Relaxed point defects in Hf3GeSi2O12 (C2/c)

Each is one defect in a periodic cell, named by the atoms that it adds and removes. Nearby atoms may have rearranged, and its site needn't be the most stable one. Unless it was free, the lattice is the bulk crystal's, which may come from another functional.

One interstitial Ni atom (Ge6Hf18NiO72Si12, charge +2, atomic moments summing to 2 μB), loosely relaxed in r2SCAN:
109
Lattice="0 10.4875 0 3.366 0 -10.102 -10.1176 5.2437 -0.0057" pbc="T T T"
O 2.229 0.547 -9.481
O -0.568 3.251 -9.542
O -0.936 5.695 -9.549
O -3.976 8.351 -9.522
O 2.773 8.384 -9.548
O -4.569 10.984 -9.521
Ni 0.879 1.951 -9.257
Si 0.677 4.377 -9.311
Hf -5.99 9.211 -9.255
Si -2.561 9.168 -9.265
Si -5.926 14.424 -9.253
Hf -2.593 3.93 -9.225
Hf 0.805 9.133 -9.243
O -3.788 5.734 -9.055
O 2.843 5.775 -9.079
O -0.478 11.01 -9.083
O 2.107 3.41 -9.005
O -1.14 8.375 -8.931
O -4.514 13.625 -8.936
O -5.788 7.385 -8.011
O 0.987 7.419 -7.971
O -2.383 12.647 -7.997
O -2.814 10.03 -7.858
O -6.23 4.738 -7.818
O 0.472 4.863 -7.749
Ge -4.241 6.61 -7.579
Hf -4.247 11.778 -7.59
Hf -0.866 6.586 -7.507
Ge 2.508 6.606 -7.548
Ge -0.948 11.766 -7.498
Hf -7.497 6.441 -7.365
O -2.22 4.767 -7.307
O -5.623 9.995 -7.312
O 1.139 9.988 -7.28
O 0.658 2.092 -7.244
O -2.727 7.429 -7.168
O -6.072 12.646 -7.191
O -7.322 8.321 -6.222
O -0.58 8.352 -6.196
O -3.926 13.595 -6.224
O -4.633 5.714 -6.098
O -7.953 10.932 -6.08
O -1.25 10.908 -6.023
Si -2.521 3.927 -5.908
Hf 0.848 3.938 -5.888
Si 0.84 9.145 -5.867
Si -5.928 9.175 -5.896
Hf -2.553 9.162 -5.875
Hf -5.861 14.368 -5.874
O -1.116 3.067 -5.65
O -3.904 10.96 -5.652
O -0.539 5.742 -5.605
O -4.526 8.329 -5.624
O -7.865 13.548 -5.633
O -7.276 5.666 -5.533
O 1.102 2.101 -4.506
O -2.843 4.733 -4.5
O -2.273 7.388 -4.485
O -6.245 9.957 -4.476
O 0.53 9.957 -4.459
O -5.627 12.598 -4.513
Si -4.214 11.776 -4.252
Hf -0.868 1.281 -4.167
Si -7.614 6.532 -4.153
Hf -4.246 6.542 -4.213
Si -0.849 6.569 -4.212
Hf -7.604 11.777 -4.19
O -5.488 4.739 -4.012
O 1.222 4.743 -4.02
O -2.18 10.005 -3.989
O -6.199 7.331 -3.863
O 0.575 7.35 -3.88
O -2.816 12.582 -3.879
O -0.691 3.063 -2.911
O -4.077 8.302 -2.918
O -4.555 10.927 -2.852
O -7.398 13.558 -2.932
O -7.908 5.702 -2.757
O -1.154 5.721 -2.826
Hf -2.536 3.957 -2.584
Hf -5.939 9.138 -2.551
Ge -5.893 3.906 -2.507
Ge 0.825 3.904 -2.514
Ge -2.548 9.105 -2.508
Hf -9.251 14.402 -2.53
O -3.931 5.726 -2.286
O -0.494 10.937 -2.27
O -7.289 10.948 -2.249
O -4.379 3.051 -2.118
O -7.781 8.296 -2.131
O -0.999 8.323 -2.145
O -8.985 12.629 -1.166
O -2.235 2.034 -1.134
O -5.624 7.334 -1.118
O -6.272 4.765 -1.004
O -9.651 10.048 -1.045
O -2.921 10.01 -1.025
Hf -4.332 11.713 -0.997
Si -0.756 1.253 -0.876
Si -4.184 6.567 -0.879
Hf -0.817 6.581 -0.895
Hf -7.571 6.555 -0.826
Si -7.609 11.774 -0.839
O -2.205 4.86 -0.703
O -9.56 7.416 -0.556
O -2.799 7.437 -0.614
O -5.603 9.968 -0.588
O -6.194 12.605 -0.563
O -8.996 4.794 -0.539

One interstitial Ni atom (Ge6Hf18NiO72Si12, charge +4), loosely relaxed in r2SCAN:
109
Lattice="0 10.4875 0 3.366 0 -10.102 -10.1176 5.2437 -0.0057" pbc="T T T"
O -0.426 3.221 -9.553
O -0.882 5.634 -9.584
O 2.759 8.344 -9.527
O -3.946 8.395 -9.51
O -4.581 11.01 -9.521
O 2.181 0.65 -9.335
Ni 0.903 1.975 -9.275
Si 0.725 4.482 -9.328
Hf -5.931 9.197 -9.271
Si -2.515 9.18 -9.294
Hf -2.593 3.935 -9.235
Hf 0.806 9.086 -9.244
O -0.382 11.096 -9.18
Si -5.972 14.422 -9.209
O -3.789 5.746 -9.072
O 2.688 5.661 -9.056
O 2.056 3.355 -9.044
O -4.521 13.687 -8.988
O -1.114 8.372 -8.944
O -5.795 7.381 -8.015
O 0.971 7.403 -7.964
O -2.37 12.677 -8.021
O -2.662 10.118 -7.908
O -6.273 4.731 -7.787
O 0.463 4.85 -7.736
Ge -4.241 6.611 -7.583
Ge -1.02 11.657 -7.554
Hf -4.244 11.799 -7.6
Hf -0.871 6.577 -7.486
Ge 2.492 6.6 -7.536
O 0.63 2.049 -7.394
O -2.224 4.781 -7.327
Hf -7.48 6.429 -7.271
O -5.593 9.988 -7.334
O 1.103 9.981 -7.283
O -6.073 12.644 -7.258
O -2.734 7.455 -7.195
O -7.326 8.321 -6.24
O -0.588 8.336 -6.192
O -3.919 13.59 -6.247
O -4.656 5.715 -6.112
O -7.931 10.915 -6.075
O -1.232 10.911 -6.011
Si -2.51 3.925 -5.934
Hf 0.84 3.957 -5.876
Si 0.84 9.122 -5.877
Si -5.923 9.175 -5.914
Hf -2.543 9.156 -5.86
Hf -5.858 14.352 -5.856
O -1.102 3.077 -5.657
O -3.879 10.962 -5.687
O -7.86 13.52 -5.668
O -0.532 5.747 -5.607
O -4.525 8.329 -5.626
O -7.279 5.626 -5.48
O 1.104 2.093 -4.542
O -2.838 4.752 -4.538
O -2.272 7.4 -4.491
O 0.539 9.94 -4.472
O -6.239 9.952 -4.491
O -5.613 12.586 -4.541
Si -4.197 11.771 -4.287
Hf -0.865 1.295 -4.166
Hf -4.252 6.544 -4.232
Si -0.843 6.587 -4.225
Hf -7.593 11.767 -4.193
Si -7.624 6.526 -4.124
O -5.463 4.724 -4.009
O 1.223 4.744 -4.011
O -2.181 10.007 -3.993
O -6.204 7.323 -3.854
O 0.586 7.36 -3.89
O -2.815 12.588 -3.868
O -7.382 13.559 -2.953
O -0.701 3.063 -2.894
O -4.073 8.287 -2.91
O -4.538 10.908 -2.895
O -1.142 5.732 -2.845
O -7.932 5.707 -2.727
Hf -2.529 3.999 -2.642
Hf -5.932 9.138 -2.586
Hf -9.254 14.388 -2.59
Ge -5.877 3.897 -2.505
Ge 0.82 3.901 -2.507
Ge -2.537 9.087 -2.522
O -3.931 5.723 -2.307
O -0.483 10.938 -2.304
O -0.986 8.311 -2.155
O -7.269 10.96 -2.248
O -4.349 3.054 -2.1
O -7.77 8.306 -2.139
O -8.967 12.671 -1.161
O -5.598 7.335 -1.09
Hf -4.321 11.689 -1.073
O -2.125 1.926 -0.98
O -6.312 4.754 -1.009
O -2.874 9.984 -1.027
O -9.626 10.062 -1.04
Si -4.156 6.558 -0.904
Hf -0.804 6.57 -0.923
Si -0.539 1.064 -0.789
O -2.171 4.848 -0.763
Hf -7.515 6.594 -0.833
Si -7.596 11.796 -0.846
O -2.776 7.412 -0.612
O -5.559 9.98 -0.608
O -6.163 12.606 -0.564
O -9.268 4.942 -0.462
O -9.5 7.438 -0.536

One interstitial Ni atom (Ge6Hf18NiO72Si12), loosely relaxed in r2SCAN:
109
Lattice="0 10.4875 0 3.366 0 -10.102 -10.1176 5.2437 -0.0057" pbc="T T T"
O -0.587 3.197 -9.671
O 2.787 8.358 -9.574
O -4.534 10.968 -9.554
O 2.233 0.498 -9.531
O -1.179 5.768 -9.525
O -3.927 8.34 -9.534
Si 0.909 3.981 -9.364
Hf -2.614 3.92 -9.282
Hf -5.895 9.177 -9.27
Si -2.517 9.172 -9.28
Hf 0.844 9.186 -9.259
Si -5.941 14.448 -9.287
O -3.847 5.701 -9.074
O 2.933 5.726 -9.091
O -0.422 10.966 -9.11
O -4.565 13.608 -8.972
O 2.257 3.132 -8.946
O -1.105 8.379 -8.945
O -2.55 12.539 -8.167
O 0.636 4.897 -7.958
O -5.726 7.406 -8.011
O 1.017 7.44 -7.973
O -6.227 4.759 -7.855
O -2.784 10.004 -7.862
Ni -0.481 3.266 -7.693
Hf -7.58 6.55 -7.566
Ge -4.219 6.584 -7.584
Hf -0.828 6.577 -7.594
Ge 2.5 6.559 -7.59
Ge -1 11.713 -7.614
Hf -4.304 11.787 -7.597
O -2.219 4.721 -7.285
O -5.576 9.995 -7.322
O 1.151 9.998 -7.313
O -2.691 7.395 -7.193
O -6.119 12.659 -7.181
O 0.798 2.072 -6.933
O -7.233 8.369 -6.201
O -0.563 8.381 -6.221
O -3.947 13.601 -6.225
O -4.603 5.715 -6.092
O -1.279 10.935 -6.065
O -7.942 10.951 -6.074
Si -2.554 3.923 -5.856
Si -5.852 9.201 -5.882
Hf -2.513 9.159 -5.899
Si 0.847 9.19 -5.894
Hf -5.905 14.423 -5.915
Hf 0.976 3.912 -5.823
O -0.503 5.747 -5.654
O -7.272 5.743 -5.617
O -4.469 8.339 -5.614
O -3.93 10.967 -5.64
O -7.868 13.603 -5.605
O -1.149 3.099 -5.531
O -2.874 4.751 -4.469
O -2.249 7.377 -4.511
O -6.206 9.985 -4.469
O 0.527 10.017 -4.489
O -5.631 12.623 -4.495
O 1.163 2.192 -4.385
Hf -0.856 1.309 -4.202
Si -7.567 6.545 -4.201
Hf -4.227 6.546 -4.194
Si -0.831 6.548 -4.243
Hf -7.601 11.807 -4.185
Si -4.224 11.781 -4.231
O -5.52 4.767 -4.028
O 1.217 4.799 -3.969
O -2.146 10.01 -4.022
O -6.162 7.347 -3.867
O 0.564 7.374 -3.903
O -2.817 12.583 -3.892
O -0.687 3.075 -2.919
O -4.038 8.316 -2.933
O -7.424 13.577 -2.946
O -7.895 5.716 -2.799
O -1.155 5.731 -2.832
O -4.523 10.959 -2.812
Hf -2.529 3.937 -2.559
Ge -5.899 3.894 -2.535
Ge -9.268 9.102 -2.52
Ge -2.523 9.141 -2.532
Hf -5.89 9.176 -2.528
Hf 0.846 9.188 -2.54
O -3.91 5.721 -2.25
O -7.253 10.964 -2.264
O -0.534 10.973 -2.261
O -4.374 3.073 -2.158
O -7.73 8.328 -2.098
O -1 8.326 -2.139
O -2.247 2.116 -1.159
O -5.614 7.369 -1.168
O -8.991 12.591 -1.205
O -6.281 4.785 -1.056
O -9.645 10.01 -1.05
O -2.901 10.02 -1.048
Hf -7.563 6.545 -0.865
Hf -0.812 6.557 -0.893
Si -7.586 11.787 -0.858
Hf -4.203 11.789 -0.897
Si -0.836 1.303 -0.843
Si -4.211 6.555 -0.838
O -2.155 4.769 -0.653
O -8.963 4.756 -0.599
O -9.543 7.393 -0.593
O -2.793 7.381 -0.575
O -5.573 9.992 -0.583
O -6.188 12.647 -0.634

One interstitial Ni atom (Ge6Hf18NiO72Si12, charge -2), loosely relaxed in r2SCAN:
109
Lattice="0 10.4875 0 3.366 0 -10.102 -10.1176 5.2437 -0.0057" pbc="T T T"
O -0.809 3.356 -9.891
O 2.329 10.889 -9.67
O -1.186 5.759 -9.504
O 2.776 8.32 -9.515
O -3.875 8.371 -9.518
O -4.523 10.994 -9.548
Ni 0.939 1.735 -9.287
Si 0.716 3.881 -9.282
Hf 0.745 9.115 -9.257
Hf -5.861 9.198 -9.261
Si -5.962 14.45 -9.264
Hf -2.609 3.934 -9.233
Si -2.426 9.313 -9.243
O -3.869 5.734 -9.054
O 2.947 5.733 -9.094
O -1.061 10.512 -9.054
O -1.166 8.223 -8.945
O -4.562 13.622 -8.946
O 2.298 3.22 -8.828
O 1 7.35 -7.987
O -5.732 7.434 -7.993
O -2.344 12.674 -8.012
O 0.423 4.661 -7.835
O -6.244 4.769 -7.827
O -3.03 9.936 -7.784
Ge -0.629 11.889 -7.758
Hf -0.87 6.525 -7.579
Ge -4.213 6.639 -7.57
Ge -7.553 11.839 -7.605
Hf -4.157 11.814 -7.585
Hf -7.596 6.592 -7.444
O 1.17 9.969 -7.353
O -2.257 4.791 -7.285
O -5.627 10.041 -7.31
O -6.048 12.654 -7.156
O -2.686 7.389 -7.103
O 0.785 2.04 -6.535
O -3.935 3.154 -6.213
O -0.557 8.391 -6.237
O -1.249 11.002 -6.218
O -4.636 5.755 -6.081
O -7.243 8.371 -6.144
O -7.978 10.966 -6.118
Hf 0.887 3.945 -5.873
Si -2.532 3.966 -5.878
Si -5.864 9.227 -5.894
Hf -2.495 9.225 -5.941
Si 0.848 9.193 -5.919
Hf -5.887 14.428 -5.9
O -1.123 3.175 -5.576
O -0.537 5.761 -5.617
O -4.475 8.38 -5.601
O -3.922 11.01 -5.627
O -7.869 13.594 -5.635
O -7.299 5.732 -5.545
O -2.87 4.768 -4.466
O -2.245 7.402 -4.472
O -6.223 10.021 -4.489
O 0.544 10.033 -4.527
O -5.635 12.63 -4.508
Hf -0.813 1.344 -4.371
O 1.19 2.246 -4.177
Hf -4.205 6.55 -4.187
Si -0.846 6.559 -4.209
Hf -7.607 11.805 -4.217
Si -4.208 11.825 -4.215
Si -7.562 6.555 -4.136
O -2.114 10.042 -4.057
O -5.508 4.77 -4.012
O 1.209 4.807 -3.998
O -2.777 2.117 -3.924
O -6.142 7.345 -3.855
O 0.552 7.389 -3.894
O -7.427 13.586 -2.963
O -0.717 3.094 -2.925
O -4.016 8.31 -2.936
O -7.861 5.698 -2.757
O -1.173 5.74 -2.8
O -4.48 10.939 -2.838
Ge -9.248 9.049 -2.567
Hf -5.879 9.174 -2.58
Ge -2.52 9.185 -2.561
Ge -5.903 3.899 -2.514
Hf -2.547 3.918 -2.52
Hf 0.848 9.188 -2.544
O -0.476 10.962 -2.373
O -4.404 2.994 -2.257
O -7.275 11.001 -2.312
O -3.897 5.686 -2.229
O -7.69 8.353 -2.071
O -1.014 8.353 -2.112
O -2.21 2.052 -1.195
O -5.593 7.326 -1.205
O -9.019 12.59 -1.209
O -9.612 9.995 -1.078
Si -0.74 1.256 -0.967
O -6.298 4.775 -1.031
O -2.958 9.972 -1.029
Hf -0.824 6.524 -0.867
Si -7.621 11.771 -0.882
Si -4.211 6.524 -0.818
Hf -7.506 6.584 -0.831
Hf -4.305 11.733 -0.829
O -5.673 9.936 -0.72
O -2.176 4.704 -0.568
O -2.792 7.344 -0.556
O -9.517 7.394 -0.63
O -6.241 12.628 -0.608
O -8.969 15.217 -0.596

One interstitial Ni atom (Ge6Hf18NiO72Si12, charge -1, atomic moments summing to 1 μB), loosely relaxed in r2SCAN:
109
Lattice="0 10.4875 0 3.366 0 -10.102 -10.1176 5.2437 -0.0057" pbc="T T T"
O 2.178 0.543 -9.581
O -0.574 3.315 -9.622
O -1.116 5.701 -9.526
O -3.895 8.357 -9.519
O 2.774 8.357 -9.539
O -4.54 10.989 -9.542
Ni 0.666 1.819 -9.402
Si 0.855 4.139 -9.25
Hf 0.724 9.089 -9.259
Hf -5.858 9.202 -9.258
Si -2.429 9.268 -9.255
Si -5.937 14.434 -9.262
Hf -2.553 3.913 -9.212
O 2.886 5.735 -9.08
O -1.035 10.434 -9.106
O -3.816 5.725 -9.046
O -1.19 8.16 -8.958
O -4.527 13.631 -8.952
O 2.238 3.236 -8.859
O -5.744 7.43 -8.004
O 0.999 7.386 -7.979
O -2.36 12.644 -8.008
O -6.245 4.778 -7.854
O 0.516 4.8 -7.786
O -2.999 9.925 -7.797
Ge -0.686 11.805 -7.711
Hf -0.868 6.534 -7.559
Ge -4.22 6.635 -7.58
Hf -4.167 11.807 -7.591
Ge -7.569 11.855 -7.58
Hf -7.607 6.596 -7.482
O 1.143 9.996 -7.355
O -2.208 4.763 -7.288
O -5.621 10.041 -7.32
O -6.05 12.671 -7.187
O -2.695 7.376 -7.085
O 0.816 2.133 -6.69
O -3.929 3.149 -6.221
O -7.24 8.383 -6.165
O -0.559 8.394 -6.233
O -1.248 10.989 -6.16
O -4.632 5.743 -6.095
O -7.953 10.988 -6.085
Si -2.517 3.944 -5.878
Hf 0.902 3.954 -5.852
Si -5.864 9.227 -5.901
Hf -2.503 9.21 -5.93
Si 0.847 9.203 -5.917
Hf -5.883 14.435 -5.92
O -1.11 3.15 -5.565
O -7.291 5.738 -5.586
O -0.53 5.769 -5.603
O -4.479 8.374 -5.603
O -3.918 10.995 -5.646
O -7.863 13.609 -5.645
O -2.862 4.763 -4.476
O -2.241 7.414 -4.453
O -6.222 10.016 -4.493
O 0.547 10.027 -4.511
O -5.627 12.633 -4.506
Hf -0.839 1.332 -4.301
O 1.165 2.203 -4.261
Si -7.578 6.537 -4.165
Hf -4.208 6.538 -4.204
Si -0.836 6.572 -4.203
Hf -7.599 11.814 -4.199
Si -4.212 11.808 -4.247
O -5.503 4.761 -4.021
O 1.23 4.802 -3.981
O -2.129 10.038 -4.04
O -6.159 7.33 -3.873
O 0.568 7.393 -3.885
O -2.807 12.612 -3.922
O -0.703 3.1 -2.93
O -4.038 8.283 -2.931
O -4.492 10.907 -2.882
O -7.411 13.582 -2.945
O -7.856 5.69 -2.766
O -1.158 5.744 -2.804
Hf -5.913 9.128 -2.614
Ge -2.522 9.131 -2.574
Ge -5.89 3.907 -2.516
Hf -2.548 3.915 -2.538
Ge -9.263 9.084 -2.542
Hf -9.258 14.44 -2.546
O -7.268 11.002 -2.292
O -0.475 10.963 -2.329
O -3.906 5.674 -2.244
O -4.403 3.007 -2.147
O -7.727 8.321 -2.088
O -0.997 8.343 -2.123
O -2.215 2.075 -1.256
O -5.618 7.282 -1.202
O -8.991 12.619 -1.185
O -9.613 10.02 -1.059
O -2.935 9.953 -1.053
O -6.297 4.732 -1.005
Si -0.774 1.284 -0.936
Hf -0.81 6.558 -0.884
Hf -4.359 11.612 -0.929
Si -7.606 11.778 -0.865
Si -4.212 6.517 -0.833
Hf -7.531 6.56 -0.824
O -5.69 9.877 -0.745
O -9 4.774 -0.567
O -2.143 4.777 -0.617
O -9.541 7.406 -0.593
O -2.798 7.353 -0.575
O -6.196 12.588 -0.56

One interstitial Ni atom (Ge6Hf18NiO72Si12, charge +1, atomic moments summing to 1 μB), loosely relaxed in r2SCAN:
109
Lattice="0 10.4875 0 3.366 0 -10.102 -10.1176 5.2437 -0.0057" pbc="T T T"
O 2.254 0.492 -9.59
O -0.535 3.215 -9.517
O -1.092 5.73 -9.525
O -3.957 8.343 -9.54
O 2.798 8.345 -9.54
O -4.558 10.985 -9.531
Ni 0.837 1.778 -9.333
Si 0.821 4.189 -9.26
Hf 0.815 9.122 -9.254
Hf -5.925 9.193 -9.258
Si -2.547 9.173 -9.271
Si -5.909 14.423 -9.269
Hf -2.556 3.945 -9.231
O -3.817 5.723 -9.067
O 2.848 5.713 -9.069
O -0.538 10.935 -9.035
O 2.185 3.233 -8.935
O -1.136 8.366 -8.939
O -4.496 13.623 -8.94
O -5.758 7.401 -8.015
O 1 7.406 -7.978
O -2.355 12.662 -7.985
O -6.226 4.756 -7.85
O -2.854 10.006 -7.863
O 0.511 4.832 -7.784
Ge -4.232 6.597 -7.583
Ge -7.594 11.838 -7.567
Hf -4.217 11.788 -7.595
Hf -7.551 6.521 -7.467
Hf -0.861 6.569 -7.542
Ge -0.872 11.835 -7.495
O -2.222 4.776 -7.298
O -5.61 10.001 -7.317
O 1.154 9.996 -7.315
O -2.715 7.416 -7.173
O -6.063 12.646 -7.2
O 0.671 2.131 -7.008
O -3.936 3.126 -6.232
O -7.305 8.349 -6.212
O -0.571 8.371 -6.221
O -4.626 5.72 -6.096
O -1.265 10.933 -6.052
O -7.954 10.953 -6.078
Si -2.534 3.941 -5.895
Hf 0.856 3.949 -5.867
Si -5.907 9.183 -5.897
Hf -2.535 9.172 -5.903
Si 0.846 9.169 -5.895
Hf -5.878 14.4 -5.907
O -3.91 10.969 -5.659
O -1.129 3.103 -5.62
O -7.286 5.717 -5.591
O -0.53 5.748 -5.612
O -4.505 8.34 -5.623
O -7.862 13.574 -5.638
O -2.856 4.749 -4.487
O -2.259 7.394 -4.487
O -6.23 9.971 -4.48
O 0.537 9.984 -4.489
O -5.628 12.611 -4.519
O 1.127 2.146 -4.425
Si -4.215 11.786 -4.258
Hf -0.86 1.302 -4.203
Si -7.594 6.538 -4.183
Hf -4.233 6.542 -4.206
Si -0.845 6.565 -4.211
Hf -7.596 11.789 -4.192
O -5.504 4.753 -4.028
O 1.231 4.775 -4
O -2.163 10.013 -4.01
O -6.181 7.339 -3.874
O 0.57 7.364 -3.885
O -2.819 12.601 -3.923
O -0.68 3.091 -2.95
O -4.057 8.299 -2.925
O -4.527 10.934 -2.857
O -7.4 13.558 -2.933
O -7.876 5.694 -2.785
O -1.162 5.733 -2.812
Hf -2.535 3.936 -2.563
Hf -5.917 9.145 -2.554
Ge -5.895 3.914 -2.523
Ge -9.272 9.128 -2.525
Ge -2.535 9.118 -2.532
Hf -9.254 14.408 -2.548
O -3.922 5.709 -2.261
O -0.468 10.939 -2.312
O -7.26 10.962 -2.253
O -4.39 3.051 -2.129
O -7.751 8.31 -2.119
O -1 8.328 -2.126
O -2.216 2.072 -1.305
O -5.623 7.34 -1.153
O -8.985 12.606 -1.18
O -6.271 4.762 -1.017
O -9.651 10.023 -1.045
O -2.929 9.993 -1.036
Hf -4.294 11.721 -0.973
Si -0.776 1.285 -0.942
Hf -7.562 6.541 -0.85
Hf -0.815 6.561 -0.884
Si -4.206 6.545 -0.85
Si -7.591 11.784 -0.844
O -8.962 4.752 -0.575
O -2.196 4.799 -0.635
O -9.55 7.408 -0.598
O -2.799 7.389 -0.582
O -5.596 9.964 -0.597
O -6.179 12.609 -0.554

One interstitial Ni atom (Ge6Hf18NiO72Si12, charge +3, atomic moments summing to 1 μB), loosely relaxed in r2SCAN:
109
Lattice="0 10.4875 0 3.366 0 -10.102 -10.1176 5.2437 -0.0057" pbc="T T T"
O -0.583 3.253 -9.57
O -0.873 5.693 -9.575
O -3.958 8.368 -9.514
O 2.784 8.36 -9.55
O -4.565 10.977 -9.526
O 2.238 0.559 -9.434
Si 0.575 4.46 -9.356
Hf 0.835 9.12 -9.253
Hf -5.958 9.202 -9.27
Si -2.533 9.173 -9.277
Ni 0.896 1.995 -9.22
Hf -2.615 3.921 -9.232
Si -5.927 14.416 -9.249
O 2.017 3.403 -9.054
O -3.781 5.737 -9.062
O 2.817 5.711 -9.075
O -0.382 11.105 -9.13
O -1.107 8.395 -8.938
O -4.515 13.62 -8.948
O -5.793 7.375 -8.025
O 0.997 7.408 -7.983
O -2.381 12.651 -8.007
O -2.729 10.073 -7.88
O -6.229 4.717 -7.809
O 0.456 4.86 -7.755
Ge -4.234 6.616 -7.586
Ge 2.512 6.59 -7.555
Hf -4.246 11.773 -7.596
Hf -0.856 6.595 -7.489
Ge -0.979 11.731 -7.509
O 0.658 2.079 -7.323
O -2.217 4.774 -7.323
Hf -7.47 6.4 -7.326
O -5.597 9.977 -7.324
O 1.134 9.982 -7.28
O -2.722 7.447 -7.19
O -6.067 12.629 -7.208
O -7.318 8.31 -6.244
O -0.571 8.344 -6.194
O -3.914 13.587 -6.234
O -4.639 5.716 -6.113
O -7.943 10.915 -6.088
O -1.223 10.903 -6.014
Si -2.508 3.925 -5.929
Hf 0.853 3.946 -5.894
Si 0.85 9.136 -5.863
Si -5.922 9.165 -5.907
Hf -2.541 9.159 -5.867
Hf -5.848 14.349 -5.868
O -1.102 3.063 -5.667
O -3.882 10.956 -5.666
O -0.53 5.744 -5.609
O -4.518 8.323 -5.629
O -7.856 13.532 -5.645
O -7.271 5.639 -5.509
O 1.107 2.094 -4.53
O -2.832 4.739 -4.525
O -2.267 7.391 -4.494
O -6.239 9.948 -4.488
O 0.539 9.948 -4.455
O -5.614 12.588 -4.529
Si -4.199 11.771 -4.267
Hf -0.858 1.28 -4.159
Hf -4.245 6.544 -4.231
Si -0.839 6.577 -4.22
Hf -7.594 11.77 -4.198
Si -7.613 6.527 -4.145
O -5.47 4.733 -4.018
O 1.227 4.736 -4.026
O -2.173 10.002 -3.989
O -6.197 7.33 -3.866
O 0.589 7.348 -3.885
O -2.805 12.578 -3.87
O -0.692 3.055 -2.899
O -4.071 8.296 -2.912
O -4.547 10.921 -2.87
O -7.383 13.555 -2.94
O -1.143 5.721 -2.84
O -7.91 5.702 -2.749
Hf -2.528 3.982 -2.62
Hf -5.934 9.137 -2.565
Ge -5.882 3.909 -2.512
Ge 0.829 3.9 -2.52
Ge -2.536 9.096 -2.509
Hf -9.24 14.393 -2.54
O -3.928 5.734 -2.306
O -7.277 10.94 -2.255
O -0.498 10.939 -2.263
O -0.984 8.314 -2.155
O -4.362 3.056 -2.129
O -7.777 8.292 -2.132
O -8.974 12.627 -1.171
O -5.613 7.34 -1.102
O -2.212 2.017 -1.03
O -6.268 4.765 -1.007
O -9.64 10.042 -1.048
O -2.897 10.013 -1.03
Hf -4.329 11.721 -1.036
Si -4.163 6.588 -0.911
Hf -0.804 6.568 -0.911
Si -0.714 1.214 -0.843
Hf -7.556 6.558 -0.831
Si -7.601 11.767 -0.848
O -2.202 4.867 -0.739
O -2.778 7.446 -0.632
O -5.571 9.985 -0.589
O -6.187 12.601 -0.572
O -9.033 4.815 -0.526
O -9.547 7.419 -0.538
